Relaxed crystal structures

La2Au2Cd (P4/mbm), relaxed in r2SCAN:
{"group": "P4/mbm", "cell": {"a": 8.192, "c": 3.974}, "sites": [["La", "4g", 0.1731, 0.6731, 0], ["Au", "4h", 0.3725, 0.8725, 0.5], ["Cd", "2b", 0, 0, 0.5]]}

Ca2Au2Pb (P4/mbm), relaxed in r2SCAN:
{"group": "P4/mbm", "cell": {"a": 8.086, "c": 3.808}, "sites": [["Ca", "4g", 0.1739, 0.6739, 0], ["Au", "4h", 0.3771, 0.8771, 0.5], ["Pb", "2b", 0, 0, 0.5]]}

La2Au2In (P4/mbm), relaxed in r2SCAN:
{"group": "P4/mbm", "cell": {"a": 8.182, "c": 3.996}, "sites": [["La", "4g", 0.1749, 0.6749, 0], ["Au", "4h", 0.3739, 0.8739, 0.5], ["In", "2b", 0, 0, 0.5]]}

Ba2Au2Pb (P4/mbm), relaxed in r2SCAN:
{"group": "P4/mbm", "cell": {"a": 8.676, "c": 4.257}, "sites": [["Ba", "4g", 0.1808, 0.6808, 0], ["Au", "4h", 0.3832, 0.8832, 0.5], ["Pb", "2b", 0, 0, 0.5]]}

Ba2Au2Tl (P4/mbm), relaxed in r2SCAN:
{"group": "P4/mbm", "cell": {"a": 8.629, "c": 4.296}, "sites": [["Ba", "4g", 0.1807, 0.6807, 0], ["Au", "4h", 0.3822, 0.8822, 0.5], ["Tl", "2b", 0, 0, 0.5]]}

Y3Au2 (P4/mbm), relaxed in LDA:
{"group": "P4/mbm", "cell": {"a": 7.964, "c": 3.719}, "sites": [["Y", "4g", 0.1631, 0.6631, 0], ["Au", "4h", 0.3683, 0.8683, 0.5], ["Y", "2b", 0, 0, 0.5]]}

Ba3Au2 (P4/mbm), relaxed in r2SCAN:
{"group": "P4/mbm", "cell": {"a": 8.831, "c": 4.753}, "sites": [["Ba", "4g", 0.1591, 0.6591, 0], ["Au", "4h", 0.3672, 0.8672, 0.5], ["Ba", "2b", 0, 0, 0.5]]}

Ra3Au2 (P4/mbm), relaxed in r2SCAN:
{"group": "P4/mbm", "cell": {"a": 9.183, "c": 4.825}, "sites": [["Ra", "4g", 0.155, 0.655, 0], ["Au", "4h", 0.3548, 0.8548, 0.5], ["Ra", "2b", 0, 0, 0.5]]}

Ra2BaAu2 (P4/mbm), relaxed in r2SCAN:
{"group": "P4/mbm", "cell": {"a": 9.026, "c": 4.854}, "sites": [["Ra", "4g", 0.159, 0.659, 0], ["Au", "4h", 0.358, 0.858, 0.5], ["Ba", "2b", 0, 0, 0.5]]}

Ra3Au2 (R-3), relaxed in r2SCAN:
{"group": "R-3", "cell": {"a": 10.394, "c": 20.043}, "sites": [["Ra", "3a", 0, 0, 0], ["Ra", "6c", 0, 0, 0.1981], ["Ra", "18f", 0.0765, 0.4015, 0.0754], ["Au", "18f", 0.3107, 0.2621, 0.0937]]}

Ra3Au2 (C2/m), relaxed in r2SCAN:
{"group": "C2/m", "cell": {"a": 16.313, "b": 4.577, "c": 12.3, "beta": 107.13}, "sites": [["Ra", "4i", 0.1284, 0, 0.9965], ["Ra", "4i", 0.3943, 0, 0.3181], ["Ra", "4i", 0.1407, 0, 0.3412], ["Au", "4i", 0.5301, 0, 0.1475], ["Au", "4i", 0.7399, 0, 0.1983]]}
